Relaxed structures: Si0.03125Ge0.96875/Si0.4375Ge0.5625 on Ge(001)

Each layer is strained to the substrate's lattice, and an alloy is one quasirandom cell.

A superlattice of the two layers (Ge73Si23), relaxed in r2SCAN:
96
Lattice="7.9903 0 0 0 7.9903 0 0 0 33.3294" pbc="T T T"
Ge 3.996 0.019 0.704
Ge 4.002 3.979 0.68
Ge 7.985 4.003 0.674
Si 0.001 7.985 0.686
Ge 1.996 3.997 2.09
Ge 5.996 3.997 2.101
Ge 1.967 7.989 2.084
Ge 6.025 7.989 2.084
Ge 1.99 1.997 3.502
Ge 6.002 1.994 3.506
Ge 1.995 5.994 3.503
Ge 5.997 5.996 3.508
Ge 0.001 1.999 4.926
Ge 3.995 1.994 4.912
Ge 0.001 5.99 4.923
Ge 3.995 5.996 4.917
Ge 3.995 0 6.332
Ge 0 3.996 6.337
Ge 3.995 3.994 6.334
Ge 0.001 7.989 6.335
Ge 1.999 7.989 7.747
Ge 5.992 7.989 7.747
Ge 1.994 3.995 7.753
Ge 5.997 3.995 7.753
Ge 1.994 1.993 9.163
Ge 5.997 1.994 9.164
Ge 1.994 5.995 9.165
Ge 5.996 5.995 9.166
Ge 0.001 1.97 10.589
Ge 3.994 1.999 10.57
Ge 0.001 6.019 10.592
Ge 3.994 5.989 10.572
Si 0 0.001 11.975
Ge 3.995 0 11.975
Ge 0.002 3.992 11.981
Ge 3.992 3.993 11.992
Ge 1.969 0.001 13.36
Ge 6.02 0.001 13.359
Ge 1.99 3.992 13.407
Ge 5.999 3.992 13.395
Ge 1.989 1.98 14.806
Ge 5.999 1.986 14.796
Ge 1.986 6.008 14.796
Ge 6.002 6.002 14.787
Ge 3.999 1.986 16.208
Ge 7.985 1.963 16.228
Ge 3.998 6.003 16.188
Ge 7.985 6.025 16.222
Ge 3.995 4.004 17.604
Ge 7.989 3.995 17.597
Ge 4.021 7.981 17.626
Si 7.965 7.987 17.619
Ge 1.989 4.017 19.016
Ge 6.001 4.017 19.014
Ge 1.966 7.968 18.988
Si 6.023 7.969 18.977
Si 6.026 6.033 20.342
Ge 1.99 1.988 20.408
Ge 6.001 1.956 20.376
Si 1.966 6.002 20.373
Si 4.004 1.984 21.734
Ge 4.004 6.009 21.679
Si 7.983 6.028 21.698
Si 7.982 1.965 21.76
Ge 3.995 0.017 23.111
Ge 4.027 3.98 23.081
Ge 7.958 4.012 23.05
Si 7.989 7.976 23.08
Si 1.964 7.968 24.431
Si 6.025 7.968 24.429
Ge 1.984 4.018 24.458
Si 6.006 4.017 24.454
Ge 1.958 1.958 25.82
Ge 6.032 1.989 25.788
Si 1.988 6.031 25.786
Si 6.001 6.001 25.756
Ge 4.003 6.008 27.116
Ge 7.981 6.029 27.144
Ge 4.004 1.985 27.181
Si 7.98 1.964 27.205
Si 7.958 0.013 28.548
Ge -0.001 3.981 28.519
Ge 3.995 4.016 28.55
Ge 4.029 7.972 28.58
Ge 6.008 4.022 29.949
Ge 1.961 7.966 29.918
Si 6.03 7.967 29.929
Ge 1.982 4.022 29.95
Ge 1.989 1.987 31.335
Ge 6.004 1.964 31.314
Si 1.957 6.005 31.31
Si 6.036 6.028 31.291
Ge 4 6.007 32.611
Si 4.001 1.987 32.663
Si 7.987 1.969 32.696
Si 7.988 6.025 32.656
